Relaxed structures from a DFT study of rutile TiO2 with 2 La for Ti and 1 O vacancy in 8 formula units; lowest arrangement found, (001) film at 0% biaxial strain

They can include metastable forms, forms that only their symmetry keeps from distorting, and reference structures, such as a clean host or a free molecule. Many lattices were held, and may come from another functional. Learned potentials proposed many of the starting structures, and made any amorphous part.

A crystal, started in the rutile structure (2 La, 15 O and 6 Ti atoms), relaxed in PBEsol while clamped as a (001) film:
23
Lattice="5.6825 5.6684 0.3093 4.4901 -4.4679 0.0057 -5.2877 -0.7959 -6.237" pbc="T T T"
O -3.172 1.256 -6.075
O -1.277 3.039 -5.973
Ti 0.318 0.309 -5.932
O 1.579 1.622 -5.753
Ti 2.305 -2.236 -4.748
O 0.706 -1.062 -4.574
O -1.023 0.639 -4.552
O 1.6 4.075 -4.485
O 3.916 1.25 -4.266
Ti 2.607 2.558 -4.222
Ti -0.613 -0.702 -3.188
O 2.845 -1.664 -3.047
O 3.855 3.628 -2.967
La 4.626 -0.241 -2.638
O 1.786 2.147 -2.598
O 3.062 -3.978 -1.921
O 0.612 -1.221 -1.85
Ti 2.136 -2.402 -1.449
Ti 3.005 2.908 -1.26
O 4.4 1.571 -1.084
O 6.329 -0.051 -1.01
O 3.301 -1.712 -0.352
La 4.816 -3.909 -0.202

A crystal, started in the rutile structure (2 La, 15 O and 6 Ti atoms), relaxed in r2SCAN+rVV10 while clamped as a (001) film:
23
Lattice="5.5548 5.4917 0.3761 4.5133 -4.4519 -0.0178 -5.2466 -0.7568 -6.4031" pbc="T T T"
O -3.175 1.194 -6.197
Ti 0.308 0.236 -6.064
O -1.31 3.021 -6.083
O 1.583 1.521 -5.872
Ti 2.308 -2.268 -4.879
O 0.685 -1.123 -4.699
O -1.012 0.62 -4.665
O 1.505 3.898 -4.517
O 3.86 1.202 -4.347
Ti 2.471 2.392 -4.17
Ti -0.596 -0.694 -3.279
O 2.814 -1.688 -3.193
O 3.713 3.491 -2.961
La 4.565 -0.269 -2.641
O 1.707 1.96 -2.549
O 3.088 -3.979 -2.027
O 0.614 -1.249 -1.937
Ti 2.164 -2.392 -1.548
Ti 2.936 2.815 -1.205
O 4.371 1.533 -1.051
O 6.277 -0.139 -1.005
O 3.381 -1.618 -0.593
La 4.773 -3.99 -0.23

A crystal, started in the rutile structure (2 La, 15 O and 6 Ti atoms), relaxed in LDA while clamped as a (001) film:
23
Lattice="5.5448 5.4748 0.3691 4.4758 -4.4092 -0.0103 -5.2269 -0.7634 -6.2919" pbc="T T T"
O -3.16 1.191 -6.087
Ti 0.295 0.255 -5.955
O -1.291 2.989 -6.006
O 1.562 1.54 -5.762
Ti 2.287 -2.235 -4.793
O 0.686 -1.094 -4.611
O -1.015 0.62 -4.574
O 1.512 3.908 -4.45
O 3.822 1.162 -4.261
Ti 2.476 2.4 -4.131
Ti -0.598 -0.696 -3.216
O 2.792 -1.664 -3.112
O 3.72 3.465 -2.934
La 4.55 -0.285 -2.591
O 1.685 2.003 -2.521
O 3.05 -3.942 -1.975
O 0.614 -1.217 -1.889
Ti 2.141 -2.372 -1.493
Ti 2.929 2.806 -1.21
O 6.252 -0.112 -0.981
O 4.333 1.506 -1.039
O 3.37 -1.646 -0.518
La 4.744 -3.916 -0.22
